Relaxed structures from a DFT study of In on Hf's site near the interface of amorphous HfO2 on amorphous InGaZn4O7

They can include metastable forms and reference structures, such as a clean host or a free molecule. Learned potentials proposed many of the starting structures, and made any amorphous part.

A periodic cell (Ga11Hf39In12O157Zn44, net moment 1 μB), relaxed in HSE06:
263
Lattice="11 0 0 0 11 0 0 0 26.5684" pbc="T T T"
O 4.378 8.62 0.135
O 10.946 7.112 0.537
O 2.936 6.489 0.655
In 1.466 2.502 0.836
O 6.774 8.965 0.897
O 9.717 9.495 0.857
Zn 0.174 10.774 1.04
Zn 7.339 7.096 1.093
O 6.164 5.541 1.318
Zn 5.906 1.781 1.4
Zn 2.85 8.373 1.435
O 1.29 4.464 1.457
In 7.988 10.504 1.549
O 5.149 10.973 1.507
O 1.846 9.955 1.57
O 10.872 1.575 2.014
Zn 4.416 6.034 1.956
Zn 3.318 0.067 2.177
Zn 10.173 7.919 2.166
O 7.827 1.418 2.286
O 2.626 1.874 2.467
Zn 5.539 9.153 2.476
O 5.416 3.208 2.588
O 8.9 4.111 2.68
Zn 6.92 4.362 2.694
Ga 9.309 2.35 2.755
O 8.437 7.231 2.77
O 4.241 7.813 2.867
Zn 1.483 5.165 3.202
O 3.463 5.424 3.609
O 7.051 9.947 3.561
Zn 0.993 1.846 3.715
In 3.746 3.211 3.722
O 0.122 6.495 3.654
O 10.263 9.159 3.91
O 3.988 10.586 4.027
In 9.056 5.691 4.112
Zn 5.791 0.224 4.387
O 1.74 3.527 4.436
Zn 8.213 8.643 4.385
O 9.969 1.875 4.494
O 7.103 4.874 4.617
Ga 3.647 7.063 4.573
O 2.197 8.34 4.599
Zn 10.143 10.934 4.705
Ga 0.407 7.941 4.765
O 5.021 2.077 5.038
O 1.273 0.298 5.102
Ga 2.735 10.027 5.173
Zn 6.369 3.367 5.484
O 8.292 7.184 5.656
O 5.061 7.387 5.697
Zn 1.056 4.671 5.919
O 10.055 4.952 5.852
Zn 9.575 3.057 6.089
Zn 6.538 6.144 6.073
O 8.919 10.437 6.114
O 2.372 6.072 6.296
O 6.024 10.859 6.383
O 0.083 7.929 6.568
Ga 1.189 1.337 6.659
O 7.777 2.427 6.739
Zn 5.373 8.989 6.74
Zn 4.678 1.314 6.769
Ga 7.698 0.517 6.938
O 0.463 2.979 6.936
O 5.372 4.513 6.888
O 3.309 9.496 6.881
In 9.478 6.556 7.309
Zn 10.194 9.567 7.347
O 2.861 1.121 7.4
Zn 3.718 5.294 7.485
Zn 2.002 7.648 7.546
O 0.136 0.283 7.741
O 7.65 5.523 7.975
O 6.361 8.343 8.343
In 6.593 3.659 8.414
O 5.25 2.026 8.51
Ga 2.683 10.45 8.465
O 7.721 0.267 8.748
Zn 0.65 3.876 8.735
O 10.665 5.55 8.74
O 9.395 8.391 8.731
O 1.486 9.072 8.841
O 2.62 4.14 8.895
O 3.512 6.887 8.86
Zn 3.334 2.354 9.225
Zn 4.653 8.35 9.444
Ga 0.28 0.912 9.474
Zn 5.785 0.524 9.588
In 6.764 6.446 9.595
O 4.231 10.252 9.567
O 2.084 0.761 9.833
In 7.709 9.341 9.785
O 10.756 2.581 9.881
O 5.368 4.895 10.009
In 10.921 8.922 10.25
Zn 8.281 1.377 10.432
O 7.388 3.135 10.395
In 3.323 5.489 10.442
O 10.149 10.859 10.407
Ga 10.279 5.899 10.476
O 6.096 7.972 10.834
O 8.431 6.108 10.89
O 0.519 7.126 11.045
O 4.058 2.12 11.07
O 6.942 10.995 11.093
Zn 5.586 3.356 11.351
In 3.388 0.007 11.511
O 8.922 8.853 11.473
Zn 8.435 4.262 11.662
O 10.435 4.554 11.739
Zn 10.815 2.627 11.854
O 1.655 9.813 11.892
O 3.721 6.915 12.047
O 2.303 4.612 12.073
Zn 2.068 7.949 12.086
Zn 9.35 10.615 12.221
O 9.1 1.621 12.294
Zn 2.753 2.663 12.493
Zn 8.262 7.384 12.54
Ga 5.175 7.97 12.512
O 4.738 9.74 12.499
Zn 6.335 10.822 12.94
O 1.03 1.782 13.101
O 5.203 4.051 13.134
Zn 0.622 5.461 13.076
O 3.811 0.937 13.466
O 6.487 7.063 13.454
Zn 1.028 10.832 13.509
O 8.204 4.123 13.593
Zn 3.526 5.119 13.593
O 1.364 7.24 13.738
O 6.577 1.637 13.789
Ga 8.3 2.291 13.868
O 9.504 6.716 13.895
O 10.191 10.029 13.862
Zn 6.496 5.092 14.06
Zn 10.698 8.167 14.315
O 7.157 9.627 14.28
O 3.057 3.264 14.399
O 10.99 4.394 14.643
Hf 4.851 2.302 14.689
O 4.458 8.391 14.749
Zn 4.042 10.374 14.691
O 2.055 9.986 14.972
In 1.175 2.791 15.103
O 9.313 1.52 15.193
Hf 9.315 5.287 15.34
Hf 2.553 7.831 15.349
O 3.144 5.918 15.355
Hf 8.716 10.381 15.367
Hf 6.499 7.898 15.521
O 7.292 5.956 15.65
O 5.229 3.884 15.973
O 4.772 0.789 16.066
O 0.626 8.04 16.144
O 8.445 8.404 16.121
O 8.247 3.799 16.256
O 0.942 1.248 16.449
O 7.537 0.497 16.576
O 10.228 10.057 16.609
O 1.97 3.576 16.947
Hf 1.244 10.253 16.922
Hf 3.509 4.83 17.047
O 5.326 6.582 16.992
O 5.869 9.133 17.015
O 9.826 6.073 17.138
Hf 8.757 2.086 17.234
O 2.878 8.8 17.165
Hf 6.645 4.725 17.389
Hf 10.05 8.067 17.451
Hf 5.842 0.111 17.693
O 10.279 3.555 18.077
O 2.114 0.652 18.207
Hf 4.459 7.965 18.177
O 7.257 2.871 18.327
O 10.107 1.059 18.372
Hf 0.92 2.391 18.407
O 3 6.273 18.373
O 4.896 4.265 18.473
O 0.324 9.387 18.633
O 7.687 5.857 18.759
O 8.746 8.678 18.929
O 7.454 0.292 19.046
O 4.71 9.907 18.959
O 5.085 1.511 19.225
Hf 9.561 5.143 19.216
O 2.258 3.773 19.399
O 0.288 6.86 19.368
Hf 9.318 10.632 19.597
O 5.611 7.446 19.825
Hf 4.164 3.248 20.075
Hf 1.835 5.669 20.125
Hf 7.184 2.001 20.344
Hf 7.639 7.691 20.297
O 8.646 3.637 20.371
Hf 1.036 8.755 20.388
O 0.609 1.978 20.458
O 2.359 10.34 20.492
Hf 4.34 10.976 20.566
O 2.708 7.593 20.689
O 10.919 4.687 20.753
O 8.947 1.123 20.89
O 8.962 6.409 20.948
O 5.875 3.432 21.111
O 10.846 10.329 21.051
O 3.329 1.666 21.185
O 3.604 5.067 21.206
O 8.317 9.511 21.294
O 6.134 0.52 21.445
Hf 10.032 2.735 21.534
Hf 4.668 7.354 21.666
Hf 1.56 0.731 21.794
O 4.683 9.436 21.883
O 10.931 7.979 22.07
O 6.682 7.98 22.157
O 1.388 5.929 22.324
Hf 10.201 5.885 22.481
O 7.801 2.521 22.671
O 5.744 5.887 22.667
Hf 6.557 10.032 22.72
Hf 9.848 9.85 22.837
O 10.842 1.17 22.919
O 1.736 3.279 22.959
Hf 6.524 4.064 22.979
O 1.646 9.718 22.955
Hf 2.96 4.7 23.147
O 10.286 3.924 23.185
O 8.267 5.479 23.447
O 3.557 7.252 23.365
Hf 1.532 7.715 23.44
O 4.61 3.485 23.636
O 8.256 10.867 23.566
O 2.347 1.003 23.753
O 8.818 8.257 23.78
Hf 7.09 7.071 24.093
O 5.707 0.582 24.234
Hf 0.532 2.475 24.466
O 10.959 6.72 24.47
O 6.03 8.881 24.502
Hf 7.743 1.504 24.637
O 10.784 9.653 24.701
Hf 4.041 1.88 24.843
Zn 9.125 4.125 24.889
O 2.461 5.667 24.876
Hf 1.828 10.44 24.947
O 7.167 3.569 24.974
O 9.532 2.088 25.086
O 5.583 6.122 25.267
O 2.149 8.426 25.252
Hf 3.894 7.168 25.472
O 2.378 2.895 25.585
Hf 9.846 8.09 25.628
O 3.64 0.019 25.739
O 10.973 4.104 25.725
O 8.188 6.994 25.902
O 0.813 0.864 26.033
Hf 5.54 10.185 26.056
O 7.259 0.396 26.311
Zn 5.889 4.397 26.26
O 5.084 2.6 26.368
Hf 1.08 5.631 26.396

A periodic cell (Ga11Hf40In11O157Zn44), relaxed in r2SCAN:
263
Lattice="11 0 0 0 11 0 0 0 26.5684" pbc="T T T"
O 4.404 8.601 0.059
O 10.945 7.122 0.536
O 2.968 6.443 0.606
In 1.491 2.534 0.869
O 6.755 8.972 0.918
O 9.709 9.499 0.859
Zn 7.336 7.117 1.121
O 1.908 10.003 1.146
Zn 0.114 10.818 1.066
O 6.164 5.564 1.293
Zn 2.89 8.377 1.406
Zn 5.876 1.801 1.473
O 1.273 4.498 1.461
O 5.176 10.977 1.507
In 7.977 10.506 1.607
O 10.851 1.584 2.01
Zn 4.412 5.991 1.978
Zn 3.315 0.051 2.111
Zn 10.152 7.914 2.189
O 7.782 1.456 2.273
O 2.614 1.836 2.481
Zn 5.53 9.13 2.545
O 5.341 3.281 2.551
O 8.878 4.136 2.637
Zn 6.899 4.365 2.69
Ga 9.279 2.373 2.766
O 8.404 7.261 2.769
O 4.195 7.803 2.822
Zn 1.431 5.177 3.228
O 3.42 5.418 3.589
O 0.085 6.529 3.623
O 7.029 9.963 3.58
Zn 0.958 1.836 3.738
In 3.712 3.215 3.77
O 10.253 9.188 3.882
O 3.952 10.557 3.966
In 9.023 5.708 4.109
Zn 5.748 0.239 4.383
O 1.681 3.532 4.422
O 9.932 1.879 4.497
O 2.166 8.364 4.525
Zn 8.202 8.718 4.493
O 7.074 4.867 4.603
Ga 3.568 7.027 4.609
Zn 10.125 10.944 4.724
Ga 0.384 7.964 4.762
O 5.009 2.05 5.031
O 1.245 0.294 5.105
Ga 2.72 10.025 5.171
Zn 6.367 3.347 5.48
O 5.05 7.385 5.639
O 8.266 7.192 5.658
O 10.047 4.953 5.84
Zn 1.039 4.679 5.925
Zn 9.55 3.062 6.107
Zn 6.511 6.132 6.071
O 8.878 10.35 6.091
O 2.382 6.102 6.227
O 5.975 10.828 6.371
O 0.092 7.944 6.575
Ga 1.161 1.333 6.672
O 7.76 2.384 6.723
Zn 5.343 8.963 6.707
Zn 4.66 1.304 6.785
Ga 7.666 0.467 6.918
O 0.443 2.987 6.942
O 5.352 4.498 6.877
O 3.255 9.459 6.89
In 9.474 6.556 7.303
O 2.835 1.1 7.421
Zn 3.687 5.267 7.446
Zn 10.186 9.559 7.38
Zn 1.971 7.662 7.56
O 0.07 0.294 7.755
O 7.668 5.478 7.936
O 6.338 8.314 8.307
In 6.613 3.6 8.39
O 5.213 1.997 8.536
Ga 2.655 10.444 8.491
O 7.675 0.221 8.739
Zn 0.633 3.871 8.738
O 10.752 5.605 8.711
O 3.487 6.885 8.823
O 9.417 8.403 8.792
O 2.606 4.123 8.874
O 1.456 9.076 8.909
Zn 3.315 2.34 9.219
Zn 4.623 8.36 9.381
Ga 0.231 0.94 9.484
In 6.709 6.442 9.511
Zn 5.78 0.505 9.62
O 4.199 10.247 9.623
In 7.699 9.312 9.798
O 2.031 0.773 9.868
O 10.64 2.605 9.865
O 5.374 4.868 10.07
Zn 8.336 1.31 10.39
O 7.38 3.029 10.406
In 3.32 5.488 10.412
Ga 10.279 5.946 10.421
In 10.909 8.981 10.36
O 10.062 10.974 10.503
O 8.421 6.175 10.813
O 6.07 8.003 10.817
O 4.026 2.097 11.109
O 6.956 10.998 11.147
O 0.486 7.128 11.175
Zn 5.574 3.309 11.359
In 3.339 0.009 11.55
Zn 8.395 4.293 11.473
O 8.928 8.89 11.549
O 10.381 4.568 11.686
Zn 10.668 2.626 11.836
O 1.588 9.81 11.977
O 2.251 4.643 12.052
O 3.732 6.876 12.136
Zn 2.104 7.964 12.127
Zn 9.268 10.644 12.335
Zn 2.655 2.717 12.365
Zn 8.277 7.348 12.491
Ga 5.187 7.977 12.461
O 9.083 1.599 12.63
O 4.7 9.743 12.641
Zn 0.597 5.543 12.922
O 0.976 1.816 13.027
Zn 6.365 10.806 12.984
O 5.068 3.988 13.181
O 8.064 4.264 13.381
O 6.484 7.06 13.453
O 3.625 0.912 13.581
Zn 3.443 5.186 13.586
Zn 1.023 10.808 13.638
O 6.445 1.658 13.792
O 1.425 7.208 13.79
Ga 8.085 2.466 13.924
Zn 6.375 5.133 13.882
O 9.504 6.67 13.866
O 10.154 9.937 13.967
Zn 10.746 8.074 14.326
O 7.085 9.535 14.327
O 2.889 3.269 14.363
O 0.01 4.394 14.527
Hf 4.716 2.306 14.678
Zn 4.01 10.271 14.657
Hf 1.05 2.782 14.94
O 4.428 8.288 14.898
O 2.056 9.837 15.072
Hf 9.213 5.162 15.169
Hf 8.716 10.052 15.43
O 3.076 5.782 15.463
Hf 2.524 7.72 15.48
Hf 6.437 7.794 15.514
O 0.63 0.814 15.623
O 10.346 1.575 15.623
O 8.567 3.162 15.617
O 7.185 5.681 15.631
O 4.812 0.766 16.062
O 5.011 3.783 16.132
O 8.405 8.165 16.121
O 0.578 7.827 16.211
O 7.715 0.562 16.298
O 1.795 3.273 16.776
O 10.166 9.84 16.786
O 9.615 5.821 17.014
O 5.38 6.691 17.029
O 5.958 9.19 16.996
Hf 1.214 10.189 17.036
Hf 3.315 4.634 17.128
Hf 8.871 1.996 17.339
O 2.826 8.803 17.289
Hf 6.498 4.893 17.482
Hf 10.081 7.807 17.544
Hf 5.95 0.16 17.569
O 2.025 0.689 18.001
O 10.275 3.425 18.125
O 7.474 3.217 18.171
Hf 4.492 8.081 18.18
O 10.353 0.908 18.323
O 2.914 6.262 18.299
Hf 0.976 2.284 18.522
O 4.864 4.439 18.552
O 7.704 0.61 18.769
O 7.653 5.989 18.803
O 0.391 9.21 18.782
O 8.723 8.699 18.892
O 4.793 10.042 18.899
O 0.082 6.553 19.055
O 5.248 1.625 19.195
O 2.345 3.825 19.156
Hf 9.512 5.051 19.171
Hf 9.418 10.575 19.598
O 5.588 7.518 19.815
Hf 1.789 5.69 20.021
Hf 4.225 3.319 20.112
Hf 7.662 7.683 20.273
Hf 7.251 2.083 20.358
Hf 4.454 0.081 20.539
O 0.716 2.031 20.523
O 8.643 3.677 20.462
O 2.722 7.58 20.616
Hf 1.211 8.96 20.561
O 2.476 10.478 20.59
O 10.946 4.652 20.724
O 9.025 1.177 20.804
O 8.994 6.421 20.939
O 5.934 3.525 21.093
O 10.902 10.455 21.078
O 3.441 1.758 21.214
O 3.501 4.986 21.188
O 8.386 9.56 21.255
O 6.279 0.539 21.36
Hf 10.091 2.763 21.568
Hf 4.696 7.433 21.678
O 4.751 9.522 21.842
Hf 1.657 0.842 21.936
O 10.976 8.008 22.031
O 6.726 8.023 22.138
O 1.378 5.929 22.301
Hf 10.199 5.912 22.481
O 5.742 5.925 22.57
O 7.772 2.538 22.654
Hf 6.646 10.059 22.707
O 1.689 3.134 22.894
Hf 9.937 9.909 22.878
O 10.848 1.181 22.959
Hf 6.535 4.122 23.005
O 1.633 9.712 22.962
Hf 2.869 4.616 23.116
O 10.28 3.962 23.202
O 8.259 5.512 23.44
O 3.576 7.356 23.354
Hf 1.533 7.698 23.475
O 8.32 10.931 23.536
O 4.597 3.515 23.613
O 8.853 8.312 23.768
O 2.393 0.952 23.856
Hf 7.125 7.121 24.094
O 5.742 0.626 24.181
Hf 0.504 2.456 24.545
O 10.927 6.735 24.456
O 6.103 8.933 24.471
Hf 7.731 1.521 24.658
O 2.418 5.69 24.787
O 10.809 9.7 24.754
Hf 4.087 1.902 24.863
Zn 9.134 4.165 24.914
O 7.195 3.601 24.979
O 9.529 2.108 25.111
Hf 1.881 10.414 25.137
O 5.616 6.099 25.189
O 2.125 8.376 25.292
Hf 3.915 7.125 25.448
O 2.4 2.947 25.569
O 10.975 4.128 25.722
Hf 9.848 8.129 25.659
O 3.718 0.057 25.783
O 8.178 7.043 25.9
O 0.807 0.919 26.051
Hf 5.587 10.179 26.073
O 7.319 0.354 26.283
Zn 5.931 4.408 26.289
O 5.151 2.598 26.367
Hf 1.094 5.659 26.401
